Relaxed structures from a DFT study of the recoil ejection of F from the surface of initially bare Si(100), with buckled dimers (p(2×2)), then modified (added F: 10.2 per nm²)

They can include metastable forms, forms that only their symmetry keeps from distorting, and reference structures, such as a clean host or a free molecule. Many lattices were held, and may come from another functional. Learned potentials proposed many of the starting structures, and made any amorphous part.

A slab (12 F, 16 H and 56 Si atoms), relaxed in r2SCAN with the first 32 atoms held:
84
Lattice="10.8715 0 0 0 10.8715 0 0 0 24.5" pbc="T T F"
H 0.814 0.797 2.007
H 6.227 0.815 2
H 1.92 1.904 2.007
H 7.338 1.927 2
H 3.515 3.532 2.007
H 8.969 3.509 2
H 4.622 4.638 2.007
H 10.08 4.62 2
H 6.25 6.233 2.007
H 0.791 6.251 2
H 7.356 7.339 2.007
H 1.903 7.362 2
H 3.533 8.945 2
H 8.951 8.968 2.007
H 4.644 10.056 2
H 10.057 10.074 2.007
Si 0 0 2.929
Si 5.436 0 2.929
Si 2.718 2.718 2.929
Si 8.154 2.718 2.929
Si 0 5.436 2.929
Si 5.436 5.436 2.929
Si 2.718 8.154 2.929
Si 8.154 8.154 2.929
Si 4.077 1.359 4.287
Si 9.513 1.359 4.287
Si 1.359 4.077 4.287
Si 6.795 4.077 4.287
Si 4.077 6.795 4.287
Si 9.513 6.795 4.287
Si 1.359 9.513 4.287
Si 6.795 9.513 4.287
Si 8.151 0.01 5.643
Si 5.442 2.7 5.644
Si 10.865 2.736 5.644
Si 2.704 5.439 5.644
Si 8.156 5.426 5.642
Si 0.014 8.148 5.642
Si 5.421 8.16 5.642
Si 2.732 10.869 5.644
Si 1.38 1.382 6.966
Si 6.795 1.355 7.033
Si 4.056 4.053 6.966
Si 9.51 4.08 7.031
Si 1.359 6.794 7.031
Si 6.776 6.78 6.965
Si 4.077 9.515 7.033
Si 9.531 9.528 6.965
Si 0.036 0.035 8.299
Si 5.4 5.4 8.299
Si 8.153 8.154 8.269
Si 2.717 2.719 8.362
Si 8.153 2.718 8.404
Si 10.848 5.459 8.407
Si 2.718 8.154 8.404
Si 5.456 10.851 8.411
Si 9.518 1.29 9.713
Si 4.068 1.367 9.73
Si 1.362 4.073 9.726
Si 6.789 4.146 9.714
Si 4.145 6.789 9.713
Si 9.457 6.85 9.731
Si 1.29 9.518 9.715
Si 6.849 9.457 9.732
Si 7.655 5.957 10.937
Si 5.957 7.653 10.936
Si 10.349 8.652 10.936
Si 8.652 10.349 10.935
Si 5.607 2.595 11
Si 10.703 2.838 11.001
Si 2.597 5.603 11.001
Si 2.839 10.702 11.002
F 6.704 1.514 11.462
F 9.61 3.908 11.494
F 1.531 6.693 11.509
F 3.918 9.606 11.469
F 3.191 4.993 12.342
F 2.267 0.415 12.363
F 0.431 2.252 12.35
F 5.026 3.164 12.366
F 7.926 5.65 12.488
F 5.649 7.925 12.488
F 10.655 8.378 12.487
F 8.38 10.655 12.487
